Relaxed structures: amorphous Co49Ni27Hf16Ta8

A learned potential made each cell by melting and quenching, and DFT then relaxed it at 0 K.

A cell of the glass, with its volume free (Co48Hf16Ni27Ta8), relaxed in r2SCAN:
99
Lattice="10.8552 0 0 0 10.8552 0 0 0 10.8552" pbc="T T T"
Co 2.499 7.079 0.082
Co 5.361 10.125 0.216
Hf 7.377 8.243 0.368
Co 3.228 2.925 0.46
Ni 9.905 4.165 0.476
Ni 4.895 7.699 0.527
Ni 1.48 4.761 1.022
Hf 9.679 10.283 1
Ni 5.601 3.604 1.164
Ni 7.332 1.984 1.407
Hf 3.896 5.416 1.394
Ni 0.55 2.541 1.459
Ta 3.21 9.342 1.5
Ni 9.284 6.744 1.711
Co 2.248 0.952 1.788
Co 7.917 4.631 1.804
Hf 0.862 7.332 1.948
Co 7.259 10.505 1.969
Hf 4.862 1.139 2.052
Co 6.359 6.464 2.268
Ni 0.871 9.979 2.335
Co 5.652 9.005 2.427
Ta 9.288 2.51 2.678
Co 10.589 4.723 2.713
Ni 3.892 7.404 2.947
Hf 2.478 3.058 3.053
Co 8.204 8.498 3.051
Ni 9.077 0.141 3.393
Hf 6.03 3.923 3.571
Ni 2.128 5.595 3.648
Co 8.375 6.007 3.737
Ni 0.376 1.323 3.87
Co 6.964 1.267 3.888
Hf 2.538 10.788 4.1
Co 1.861 8.091 4.19
Ni 10.69 6.535 4.256
Co 5.308 10.333 4.255
Hf 10.474 9.292 4.488
Co 4.472 1.778 4.63
Co 8.597 3.868 4.632
Co 4.547 5.788 4.626
Ta 6.296 7.668 4.577
Co 7.645 9.907 5.054
Co 3.434 3.87 5.182
Hf 0.421 4.028 5.212
Co 3.901 8.507 5.153
Co 8.782 7.492 5.524
Ni 6.595 2.878 5.71
Co 7.006 5.468 5.688
Co 2.073 1.974 5.77
Hf 8.961 1.35 5.852
Co 6.039 0.752 6.128
Ni 0.496 0.316 6.199
Hf 2.643 6.37 6.309
Ni 3.621 10.719 6.309
Co 9.44 5.441 6.393
Co 1.708 9.052 6.384
Co 0.193 7.336 6.458
Co 5.657 9.387 6.481
Co 5.267 7.019 6.844
Ni 9.531 9.581 6.803
Ni 4.166 2.082 6.925
Hf 5 4.43 7.133
Co 7.513 8.343 7.139
Co 8.047 3.761 7.16
Ni 0.073 2.527 7.31
Ni 2.331 3.74 7.305
Ni 3.697 8.687 7.572
Co 0.641 5.287 7.725
Co 7.541 10.705 7.662
Co 6.457 2.194 8.111
Hf 7.291 6.067 8.302
Ni 9.612 7.016 8.302
Hf 1.883 0.235 8.357
Ta 4.938 0.104 8.541
Co 8.85 2.131 8.544
Co 0.164 8.963 8.46
Co 1.864 7.491 8.646
Co 9.576 4.468 8.777
Ni 10.084 0.259 8.903
Ni 3.361 2.419 9.035
Co 5.977 8.707 8.965
Co 8.602 9.163 9.065
Ta 4.351 6.654 9.165
Ni 2.62 4.929 9.482
Hf 0.818 3.012 9.704
Co 4.944 4.15 9.753
Co 3.523 9.065 9.853
Ta 7.435 0.431 10.129
Ta 0.306 6.042 10.105
Ta 7.511 3.52 10.207
Co 5.365 1.864 10.367
Co 8.552 5.951 10.52
Co 1.279 9.195 10.531
Co 3.318 0.552 10.633
Ni 9.969 8.075 10.59
Ni 0.84 0.658 10.791
Co 9.467 1.788 10.803
Co 6.286 5.732 10.826

A cell of the glass, with its volume free (Co50Hf16Ni27Ta8), relaxed in r2SCAN:
101
Lattice="10.9109 0 0 0 10.9109 0 0 0 10.9109" pbc="T T T"
Co 1.694 5.841 0.216
Co 4.283 6.355 0.303
Co 7.082 9.788 0.448
Co 5.49 3.944 0.556
Ni 6.93 5.858 0.938
Co 3.194 4.204 1.08
Co 1.171 0.836 1.211
Co 7.201 1.129 1.187
Hf 8.857 7.809 1.196
Co 2.288 7.875 1.165
Ta 9.89 2.332 1.279
Hf 4.245 1.889 1.503
Ni 2.912 10.28 1.499
Ni 6.023 7.914 1.695
Co 0.476 4.541 1.95
Ni 9.001 5.179 1.964
Ni 0.215 6.93 1.974
Co 5.226 10.464 1.987
Ni 9.384 10.658 1.954
Co 1.671 2.739 2.437
Hf 7.175 3.381 2.411
Co 2.443 5.812 2.572
Hf 0.636 9.479 2.658
Hf 5.052 5.418 2.766
Hf 3.907 8.354 3.067
Hf 7.274 9.827 3.176
Co 7.437 6.954 3.34
Co 0.155 1.163 3.36
Ni 8.447 1.389 3.367
Co 9.808 3.495 3.535
Ni 5.816 1.424 3.584
Ta 2.747 0.586 3.74
Ni 9.488 8.276 3.67
Ni 3.649 3.173 3.804
Ni 10.186 5.866 3.952
Co 7.905 4.898 4.295
Ta 1.377 7.174 4.51
Ni 4.799 10.207 4.584
Hf 1.301 4.202 4.687
Ni 9.448 10.563 4.68
Ni 3.567 5.857 4.806
Ni 2.232 9.346 4.936
Co 5.575 4.025 5.07
Co 6.086 6.306 5.132
Co 10.364 2.03 5.295
Ni 6.629 8.532 5.293
Co 6.97 0.145 5.407
Hf 7.652 2.589 5.477
Co 10.552 8.683 5.731
Ta 4.622 1.7 5.799
Co 1.943 1.903 5.769
Ta 8.703 6.757 5.786
Co 9.705 4.224 5.856
Co 0.544 10.882 6.012
Hf 4.236 8.005 6.238
Ni 3.405 3.922 6.28
Ni 0.233 6.166 6.43
Co 3.161 10.756 6.502
Co 7.262 4.842 6.769
Ni 8.97 0.839 6.855
Co 5.462 10.11 6.905
Co 4.976 5.516 6.977
Ni 2.622 6.179 7.081
Hf 8.223 9.47 7.065
Co 1.237 4.067 7.399
Hf 1.372 8.457 7.533
Co 6.672 1.047 7.634
Co 5.476 3.213 7.624
Ta 10.859 1.982 7.774
Ni 7.063 7.246 7.787
Co 2.874 2.392 7.976
Ni 9.807 7.588 7.987
Co 8.009 2.94 8.104
Co 1.799 0.298 8.226
Hf 9.564 4.976 8.293
Ni 10.446 10.121 8.391
Co 4.54 0.821 8.459
Ni 3.599 9.506 8.589
Ni 4.72 7.27 8.721
Co 1.005 5.885 8.828
Co 3.459 4.928 9.047
Co 6.23 9.607 8.975
Hf 6.265 5.166 9.294
Co 2.638 7.363 9.624
Co 8.531 8.782 9.588
Hf 8.401 0.647 9.664
Co 6.471 2.521 9.845
Co 9.885 2.913 9.812
Co 4.174 2.826 9.858
Ni 8.513 6.47 9.926
Co 0.203 0.942 10.059
Hf 1.471 3.297 10.236
Co 10.888 7.499 10.234
Co 2.91 0.791 10.254
Co 6.507 7.691 10.29
Ta 1.503 9.582 10.364
Ni 5.475 0.485 10.558
Co 8.099 3.939 10.797
Co 10.324 5.162 10.901
Ta 4.421 8.987 10.883
Co 10.04 9.922 10.885

A cell of the glass, with its volume free (Co48Hf16Ni27Ta8), relaxed in r2SCAN:
99
Lattice="10.8552 0 0 0 10.8552 0 0 0 10.8552" pbc="T T T"
Ni 0.886 0.403 0.048
Hf 2.912 9.239 0.057
Co 1.069 3.26 0.258
Hf 6.904 0.632 0.357
Ta 5.566 5.052 0.538
Ta 2.57 5.349 0.543
Co 6.874 7.468 0.547
Ni 7.455 3.207 0.612
Ni 9.478 10.687 0.664
Co 8.219 5.582 0.819
Ni 4.331 0.514 1.08
Ni 4.454 7.3 1.139
Co 3.547 3.066 1.332
Ta 9.264 7.925 1.299
Ni 0.817 8.965 1.449
Co 9.687 3.928 1.495
Co 0.293 6.008 1.655
Ni 10.606 1.788 1.92
Ni 5.748 2.315 2.123
Hf 1.956 0.936 2.295
Hf 5.643 9.2 2.448
Ni 7.866 10.256 2.381
Co 4.261 5.385 2.613
Ni 3.27 9.677 2.609
Co 6.827 4.308 2.745
Ni 6.523 6.738 2.803
Hf 1.418 3.974 2.892
Hf 2.374 7.235 2.87
Hf 8.361 2.104 2.993
Ta 10.254 10.222 2.979
Co 4.168 1.091 3.416
Hf 9.03 5.692 3.355
Ni 10.78 7.739 3.47
Co 4.026 3.398 3.712
Ni 8.49 8.367 3.736
Co 6.339 0.633 3.983
Ni 1.608 9.49 4.16
Ni 10.267 3.51 4.43
Co 0.576 5.636 4.434
Co 10.835 1.194 4.455
Co 6.208 2.912 4.62
Co 5.6 5.288 4.556
Ni 3.075 5.6 4.732
Co 4.7 7.544 4.696
Ni 8.535 10.794 4.718
Co 6.693 9.342 4.813
Co 2.182 2.42 4.876
Co 4.47 10.158 4.925
Co 7.139 7.055 5.206
Ni 10.319 9.271 5.299
Co 7.833 4.623 5.358
Co 9.543 7.004 5.51
Ni 8.563 2.299 5.566
Co 4.372 1.673 5.688
Hf 1.321 7.359 5.938
Ta 1.876 0.24 5.993
Co 1.516 4.292 6.094
Co 3.202 8.927 6.433
Co 0.254 2.316 6.504
Hf 4.062 4.109 6.472
Hf 6.783 0.726 6.626
Co 9.796 0.368 6.651
Co 5.639 8.701 6.724
Ta 10.082 4.7 6.804
Co 6.118 5.8 6.799
Co 6.623 3.403 6.966
Ni 3.884 6.733 7.204
Hf 8.461 8.849 7.198
Ni 4.258 0.022 7.29
Co 8.306 6.268 7.387
Co 0.5 9.541 7.385
Co 2.474 2.196 7.622
Co 9.039 2.417 7.859
Co 10.572 7.051 8.064
Co 4.788 2.236 8.233
Ta 1.858 5.509 8.359
Co 2.04 8.101 8.43
Ni 0.328 0.958 8.498
Ni 4.22 8.924 8.64
Co 6.434 10.022 8.583
Co 0.582 3.409 8.68
Co 2.312 10.563 8.689
Ni 5.085 4.8 8.83
Co 8.727 0.138 8.868
Co 7.023 1.964 9.023
Hf 6.146 7.252 8.971
Hf 7.633 4.494 9.19
Co 4.641 0.306 9.581
Co 3.14 3.685 9.585
Ni 8.73 7.095 9.634
Co 3.677 6.715 9.697
Hf 10.638 9.242 9.725
Co 2.808 1.556 10.249
Ta 10.414 5.29 10.174
Co 7.912 9.237 10.247
Hf 9.625 2.148 10.37
Ni 5.233 2.641 10.543
Ni 1.158 7.165 10.459
Co 5.557 9.267 10.741

A cell of the glass, with its volume free (Co50Hf16Ni27Ta8), relaxed in r2SCAN:
101
Lattice="10.9191 0 0 0 10.9191 0 0 0 10.9191" pbc="T T T"
Hf 5.661 2.17 0.097
Ni 1.406 2.795 0.139
Ni 3.176 1.092 0.571
Ta 0.727 8.254 0.644
Ni 3.552 3.68 0.812
Hf 1.453 5.225 0.809
Hf 4.595 6 0.785
Ta 7.72 6.933 0.807
Co 8.263 2.547 0.991
Hf 3.58 9.368 1.103
Hf 0.529 0.487 1.211
Ni 6.798 4.463 1.17
Ta 7.888 0.063 1.327
Ni 6.075 8.773 1.334
Ni 9.402 8.89 1.323
Co 10.482 3.424 1.626
Ni 10.115 6.332 1.551
Co 5.4 0.37 1.963
Co 2.29 7.147 2.303
Co 4.356 2.444 2.569
Hf 1.77 2.81 2.834
Ni 1.294 9.603 2.762
Ni 2.983 0.41 2.884
Ta 8.656 4.587 2.867
Co 6.645 6.501 2.899
Co 9.232 1.708 2.996
Co 4.466 7.33 3.027
Co 7.584 8.904 3.025
Co 5.343 4.579 3.175
Co 3.072 5.068 3.183
Ta 6.661 2.394 3.327
Ni 0.499 5.291 3.363
Co 5.173 9.521 3.382
Co 9.628 10.169 3.363
Co 0.501 0.813 3.763
Ta 9.168 7.357 3.799
Co 0.585 7.685 3.783
Ni 7.266 0.076 3.86
Ni 10.504 3.155 4.374
Co 4.889 0.585 4.515
Hf 2.97 8.835 4.568
Co 7.435 5.689 4.882
Co 4.725 6.027 4.947
Hf 3.845 2.998 5.103
Co 0.436 9.832 5.062
Ni 2.61 0.386 5.178
Ni 8.207 3.39 5.167
Ni 1.614 4.151 5.171
Ni 2.243 6.46 5.157
Hf 6.319 8.188 5.163
Co 9.895 5.377 5.409
Hf 9.032 0.941 5.53
Ni 8.797 9.231 5.623
Co 5.989 4.153 5.683
Co 6.195 1.876 5.938
Ni 6.734 10.546 6.115
Hf 0.916 1.785 6.245
Hf 0.102 7.692 6.401
Co 4.463 10.105 6.446
Co 8.288 6.993 6.545
Co 4.149 7.752 6.713
Co 3.593 5.242 6.805
Co 9.966 3.628 6.962
Co 6.033 6.16 7.12
Ni 1.065 5.244 7.154
Co 3.65 1.314 7.255
Co 7.887 4.726 7.31
Ni 10.62 10.409 7.278
Ta 2.127 9.892 7.37
Co 7.839 2.36 7.522
Co 2.461 3.322 7.482
Ni 8.264 10.822 7.832
Co 2.332 7.094 7.874
Co 9.826 5.941 8.039
Hf 5.233 3.575 8.082
Ni 9.135 8.539 8.087
Ni 5.984 0.892 8.245
Hf 6.399 9.027 8.152
Ni 9.938 1.654 8.269
Co 4.466 6.464 8.775
Co 0.519 3.7 8.909
Co 7.682 6.828 8.921
Ni 0.629 8.423 8.915
Co 3.861 8.886 9
Ta 1.401 1.173 9.16
Co 3.935 0.259 9.286
Co 2.79 4.91 9.29
Co 0.703 6.139 9.45
Co 3.383 2.608 9.566
Co 7.542 3.205 9.639
Ni 6.347 5.222 9.808
Hf 9.941 10.254 9.816
Co 7.821 0.911 9.885
Co 9.657 7.397 10.164
Co 5.59 7.788 10.223
Co 1.89 10.005 10.152
Hf 9.346 4.733 10.406
Co 2.7 7.347 10.353
Ni 7.737 9.094 10.355
Co 5.726 10.47 10.534
Co 10.054 2.052 10.554
